Relaxed surfaces of Fe3Ga (P63/mmc)

Miller indices refer to the conventional cell with roughly a = 5.2 Å, c = 4.2 Å. A slab's termination, or an adsorbate's site, needn't be the most stable one. Unless it was free, the lattice is the bulk crystal's, which may come from another functional.

A (0001) slab with S added as an adsorbate (54 Fe, 18 Ga and 1 S atoms, net moment 137.6 μB), relaxed in r2SCAN with the first 36 atoms held:
73
Lattice="0 8.942 0 -7.744 4.471 0 0 0 24.7097" pbc="T T F"
Ga -2.581 1.49 5.581
Ga -5.163 5.961 5.581
Ga 0 5.961 5.581
Fe 0 1.488 5.883
Fe -6.455 3.727 5.883
Fe -3.87 3.727 5.883
Fe -1.293 3.727 5.883
Fe -2.581 5.959 5.883
Fe -6.451 8.198 5.883
Fe -3.874 8.198 5.883
Fe -1.288 8.198 5.883
Fe -5.163 10.43 5.883
Fe -1.239 0.716 7.916
Fe -2.581 3.04 7.916
Fe -6.504 5.187 7.916
Fe -3.821 5.187 7.916
Fe -1.342 5.187 7.916
Fe -5.163 7.511 7.916
Fe 0 7.511 7.916
Fe -6.402 9.658 7.916
Fe -3.923 9.658 7.916
Ga -5.163 2.981 7.993
Ga 0 2.981 7.993
Ga -2.581 7.452 7.993
Ga -2.581 1.49 10.029
Ga -5.163 5.961 10.029
Ga 0 5.961 10.029
Fe 0 1.426 10.055
Fe -6.509 3.758 10.055
Fe -3.817 3.758 10.055
Fe -1.346 3.758 10.055
Fe -2.581 5.897 10.055
Fe -6.398 8.229 10.055
Fe -3.927 8.229 10.055
Fe -1.235 8.229 10.055
Fe -5.163 10.368 10.055
Fe -1.251 0.723 12.159
Ga -5.161 2.98 12.176
Fe -2.581 3.026 12.159
Ga -0.001 2.98 12.176
Fe -6.519 5.185 12.152
Fe -3.812 5.175 12.152
Fe -1.35 5.175 12.152
Fe -5.157 7.524 12.152
Ga -2.581 7.453 12.176
Fe -0.006 7.524 12.152
Fe -6.388 9.656 12.152
Fe -3.911 9.664 12.159
Ga -5.163 5.961 14.198
Ga 0 5.961 14.198
Fe -0.012 1.413 14.292
Ga -2.581 1.49 14.31
Fe -6.48 3.741 14.277
Fe -3.799 3.754 14.292
Fe -1.364 3.754 14.292
Fe -2.581 5.93 14.277
Fe -6.426 8.212 14.277
Fe -3.933 8.246 14.292
Fe -1.23 8.246 14.292
Fe -5.15 10.355 14.292
Fe -6.496 5.233 16.279
Fe -3.865 5.171 16.279
Fe -1.298 5.171 16.279
Fe -5.127 7.48 16.279
Fe -0.035 7.48 16.279
Fe -6.411 9.704 16.279
Fe -1.294 0.747 16.502
Ga -5.216 3.011 16.548
Fe -2.581 2.977 16.502
Ga -2.581 7.391 16.548
Ga -7.691 7.482 16.548
Fe -3.869 9.689 16.502
S -2.581 1.49 18.205

A (0001) slab with S added as an adsorbate (54 Fe, 18 Ga and 1 S atoms, net moment 137.4 μB), relaxed in r2SCAN with the first 36 atoms held:
73
Lattice="0 8.942 0 -7.744 4.471 0 0 0 24.7097" pbc="T T F"
Ga -2.581 1.49 5.581
Ga -5.163 5.961 5.581
Ga 0 5.961 5.581
Fe 0 1.488 5.883
Fe -6.455 3.727 5.883
Fe -3.87 3.727 5.883
Fe -1.293 3.727 5.883
Fe -2.581 5.959 5.883
Fe -6.451 8.198 5.883
Fe -3.874 8.198 5.883
Fe -1.288 8.198 5.883
Fe -5.163 10.43 5.883
Fe -1.239 0.716 7.916
Fe -2.581 3.04 7.916
Fe -6.504 5.187 7.916
Fe -3.821 5.187 7.916
Fe -1.342 5.187 7.916
Fe -5.163 7.511 7.916
Fe 0 7.511 7.916
Fe -6.402 9.658 7.916
Fe -3.923 9.658 7.916
Ga -5.163 2.981 7.993
Ga 0 2.981 7.993
Ga -2.581 7.452 7.993
Ga -2.581 1.49 10.029
Ga -5.163 5.961 10.029
Ga 0 5.961 10.029
Fe 0 1.426 10.055
Fe -6.509 3.758 10.055
Fe -3.817 3.758 10.055
Fe -1.346 3.758 10.055
Fe -2.581 5.897 10.055
Fe -6.398 8.229 10.055
Fe -3.927 8.229 10.055
Fe -1.235 8.229 10.055
Fe -5.163 10.368 10.055
Fe -1.238 0.718 12.144
Fe -2.579 3.04 12.144
Fe -6.503 5.184 12.144
Fe -3.822 5.184 12.144
Fe -1.343 5.189 12.144
Fe -0.003 7.51 12.144
Ga -7.739 7.455 12.173
Fe -5.163 7.52 12.17
Ga -2.587 7.455 12.173
Fe -6.394 9.653 12.17
Fe -3.931 9.653 12.17
Ga -5.163 11.916 12.173
Ga -5.163 5.974 14.221
Ga -7.733 10.426 14.221
Ga -2.592 10.426 14.221
Fe -0.005 1.423 14.264
Fe -6.509 3.764 14.264
Fe -3.816 3.764 14.264
Fe -1.352 3.755 14.264
Fe -2.576 5.894 14.264
Fe -6.401 8.227 14.324
Fe -3.924 8.227 14.324
Fe -1.229 8.226 14.264
Fe -5.163 10.372 14.324
Fe -2.596 2.979 16.296
Fe -6.459 5.229 16.296
Fe -3.866 5.229 16.296
Fe -1.282 5.204 16.296
Fe -1.299 9.675 16.296
Fe -7.729 11.921 16.296
Fe -5.163 7.385 16.396
Fe -6.511 9.72 16.396
Fe -3.814 9.72 16.396
Ga -0.056 2.948 16.557
Ga -5.163 3.046 16.557
Ga -2.525 7.419 16.557
S -5.163 8.942 18.037

A (0001) slab (54 Fe and 18 Ga atoms, net moment 137.9 μB), relaxed in r2SCAN with the first 36 atoms held:
72
Lattice="0 8.942 0 -7.744 4.471 0 0 0 24.7097" pbc="T T F"
Ga -2.581 1.49 5.581
Ga -5.163 5.961 5.581
Ga 0 5.961 5.581
Fe 0 1.488 5.883
Fe -6.455 3.727 5.883
Fe -3.87 3.727 5.883
Fe -1.293 3.727 5.883
Fe -2.581 5.959 5.883
Fe -6.451 8.198 5.883
Fe -3.874 8.198 5.883
Fe -1.288 8.198 5.883
Fe -5.163 10.43 5.883
Fe -1.239 0.716 7.916
Fe -2.581 3.04 7.916
Fe -6.504 5.187 7.916
Fe -3.821 5.187 7.916
Fe -1.342 5.187 7.916
Fe -5.163 7.511 7.916
Fe 0 7.511 7.916
Fe -6.402 9.658 7.916
Fe -3.923 9.658 7.916
Ga -5.163 2.981 7.993
Ga 0 2.981 7.993
Ga -2.581 7.452 7.993
Ga -2.581 1.49 10.029
Ga -5.163 5.961 10.029
Ga 0 5.961 10.029
Fe 0 1.426 10.055
Fe -6.509 3.758 10.055
Fe -3.817 3.758 10.055
Fe -1.346 3.758 10.055
Fe -2.581 5.897 10.055
Fe -6.398 8.229 10.055
Fe -3.927 8.229 10.055
Fe -1.235 8.229 10.055
Fe -5.163 10.368 10.055
Fe -1.236 0.713 12.153
Ga -5.163 2.981 12.176
Fe -2.581 3.044 12.153
Ga 0 2.981 12.176
Fe -6.51 5.184 12.151
Fe -3.815 5.183 12.151
Fe -1.347 5.183 12.151
Fe -5.162 7.517 12.151
Ga -2.581 7.452 12.176
Fe 0 7.517 12.151
Fe -6.396 9.655 12.151
Fe -3.927 9.655 12.153
Ga -2.581 1.49 14.213
Ga -5.163 5.961 14.21
Ga 0 5.961 14.21
Fe 0.001 1.427 14.288
Fe -6.501 3.753 14.288
Fe -3.817 3.758 14.288
Fe -1.346 3.758 14.288
Fe -2.581 5.906 14.288
Fe -6.405 8.224 14.288
Fe -3.927 8.228 14.288
Fe -1.235 8.228 14.288
Fe -5.163 10.369 14.288
Fe -1.29 0.745 16.319
Fe -2.581 2.982 16.319
Fe -6.455 5.215 16.318
Fe -3.871 5.215 16.318
Fe -1.292 5.215 16.318
Fe -5.162 7.453 16.318
Fe 0 7.453 16.318
Fe -6.452 9.686 16.318
Fe -3.873 9.687 16.319
Ga -5.162 2.98 16.624
Ga 0 2.98 16.624
Ga -2.581 7.452 16.624
